Relaxed point defects in YGaS3 (Ama2)

Each is one defect in a periodic cell, named by the atoms that it adds and removes. Nearby atoms may have rearranged, and its site needn't be the most stable one. Unless it was free, the lattice is the bulk crystal's, which may come from another functional.

One interstitial H atom (Ga10HS30Y10, charge +1), loosely relaxed in r2SCAN+rVV10:
51
Lattice="-7.7219 0 6.3279 0 -10.361 3.1639 11.5828 0 6.3279" pbc="T T T"
S 0.985 -2.247 1.386
Y 0.965 -6.871 3.191
Ga 0.965 -2.497 3.591
Ga -2.915 -2.392 3.617
Ga 4.831 -2.411 3.61
S -0.989 -8.181 4.484
S 2.929 -8.169 4.492
S -4.84 -1.468 4.531
S -0.936 -1.493 4.504
S 2.868 -1.499 4.506
S 6.738 -1.443 4.518
S -2.895 -4.504 4.644
S 0.966 -4.562 4.669
S 4.84 -4.505 4.671
Y -4.835 -3.532 6.356
Y -0.97 -3.521 6.367
Y 2.892 -3.523 6.375
Y 6.745 -3.455 6.412
Ga -1.178 -7.931 6.661
Ga 3.112 -7.92 6.672
Ga 6.802 -7.944 6.739
Ga -4.869 -7.955 6.753
S 8.7 -8.886 7.647
S 0.971 -8.714 7.592
S -2.95 -8.918 7.671
S 4.892 -8.908 7.665
S -2.899 -2.298 7.717
S 0.959 -2.316 7.739
S 4.789 -2.243 7.728
S 8.688 -2.205 7.73
S -4.833 -5.866 7.817
S -0.933 -5.915 7.77
S 2.876 -5.904 7.778
S 10.637 -5.852 7.809
S 6.752 -5.847 7.787
H 0.984 -10.007 7.862
Y -2.889 -6.818 9.512
Y 4.839 -6.821 9.529
Y 8.685 -6.825 9.493
Y 0.979 -6.718 9.642
Ga 4.806 -2.39 9.953
Ga 0.962 -2.349 9.966
S -0.947 -8.087 10.839
S 2.893 -8.084 10.847
S 6.765 -8.068 10.86
S 2.891 -1.437 10.869
S 0.949 -4.454 11.031
S 4.791 -4.499 10.981
Y 2.894 -3.48 12.73
Ga 2.899 -7.949 13.079
S 4.812 -8.906 13.979

One interstitial H atom (Ga10HS30Y10, charge -1), relaxed in r2SCAN+rVV10:
51
Lattice="-7.7219 0 6.3279 0 -10.361 3.1639 11.5828 0 6.3279" pbc="T T T"
S 0.989 -2.25 1.3
Y 1.024 -6.928 3.447
Ga 0.989 -2.347 3.527
Ga -2.877 -2.455 3.576
Ga 4.849 -2.379 3.577
S -1.047 -8.278 4.544
S 3.085 -8.344 4.506
S -4.802 -1.535 4.488
S -0.965 -1.468 4.461
S 6.794 -1.499 4.502
S 2.922 -1.411 4.453
S -2.851 -4.543 4.647
S 4.823 -4.486 4.637
S 0.998 -4.404 4.574
H 0.977 -6.675 5.609
Ga 2.157 -7.509 6.348
Y -4.812 -3.601 6.346
Y -0.937 -3.524 6.334
Y 2.908 -3.454 6.325
Y 6.774 -3.559 6.356
Ga -1.08 -8.005 6.768
Ga 6.841 -8.011 6.804
Ga -4.854 -7.898 6.856
S 0.876 -8.885 7.641
S -2.958 -8.901 7.732
S 5.028 -8.924 7.656
S 8.811 -8.9 7.657
S 2.929 -5.833 7.743
S -2.885 -2.302 7.676
S 0.972 -2.269 7.708
S 4.856 -2.297 7.711
S 8.728 -2.318 7.68
S -0.984 -5.868 7.779
S 6.861 -5.843 7.813
S 10.734 -5.855 7.926
S -4.848 -5.83 7.94
Y 4.883 -6.992 9.366
Y 8.723 -6.895 9.524
Y 1.019 -6.844 9.491
Y -2.854 -6.853 9.57
Ga 4.847 -2.489 9.939
Ga 0.996 -2.432 9.936
S 2.93 -1.525 10.837
S -0.864 -8.021 10.884
S 2.946 -8.004 10.902
S 4.848 -4.582 10.948
S 6.778 -7.989 10.964
S 0.982 -4.534 10.962
Y 2.934 -3.613 12.681
Ga 2.99 -7.913 13.139
S 4.853 -8.894 14.066

One interstitial H atom (Ga10HS30Y10, atomic moments summing to 0.6 μB), relaxed in r2SCAN+rVV10:
51
Lattice="-7.7219 0 6.3279 0 -10.361 3.1639 11.5828 0 6.3279" pbc="T T T"
S 0.971 -2.238 1.308
Y 1.038 -6.937 3.43
Ga 0.964 -2.347 3.534
Ga -2.898 -2.439 3.589
Ga 4.805 -2.38 3.573
S 3.102 -8.366 4.534
S -1.036 -8.287 4.543
S -4.823 -1.526 4.5
S -0.984 -1.464 4.469
S 2.9 -1.426 4.478
S 6.736 -1.442 4.517
S 4.832 -4.481 4.632
S 0.981 -4.412 4.571
S -2.88 -4.537 4.653
H 0.948 -6.655 5.596
Ga 2.075 -7.543 6.321
Y -0.956 -3.513 6.333
Y 2.895 -3.496 6.323
Y -4.823 -3.58 6.368
Y 6.756 -3.544 6.376
Ga 7.007 -7.976 6.74
Ga -1.104 -8.017 6.769
Ga -4.845 -7.929 6.85
S 5.185 -9.027 7.611
S -2.963 -8.918 7.744
S 0.846 -8.89 7.662
S 8.863 -8.914 7.67
S 3.024 -5.949 7.703
S -2.894 -2.275 7.679
S 0.971 -2.289 7.713
S 4.825 -2.308 7.713
S 8.705 -2.314 7.69
S -0.989 -5.871 7.768
S 6.848 -5.882 7.8
S -4.846 -5.85 7.916
S 10.739 -5.852 7.923
Y 4.911 -6.934 9.475
Y 8.754 -6.875 9.547
Y 1.026 -6.796 9.463
Y -2.862 -6.847 9.563
Ga 4.839 -2.469 9.94
Ga 0.996 -2.363 9.937
S -0.842 -8.037 10.852
S 2.94 -7.973 10.898
S 6.796 -8.048 10.942
S 0.944 -4.473 10.944
S 2.929 -1.5 10.854
S 4.832 -4.575 10.953
Y 2.912 -3.591 12.692
Ga 3.027 -7.902 13.137
S 4.862 -8.909 14.059
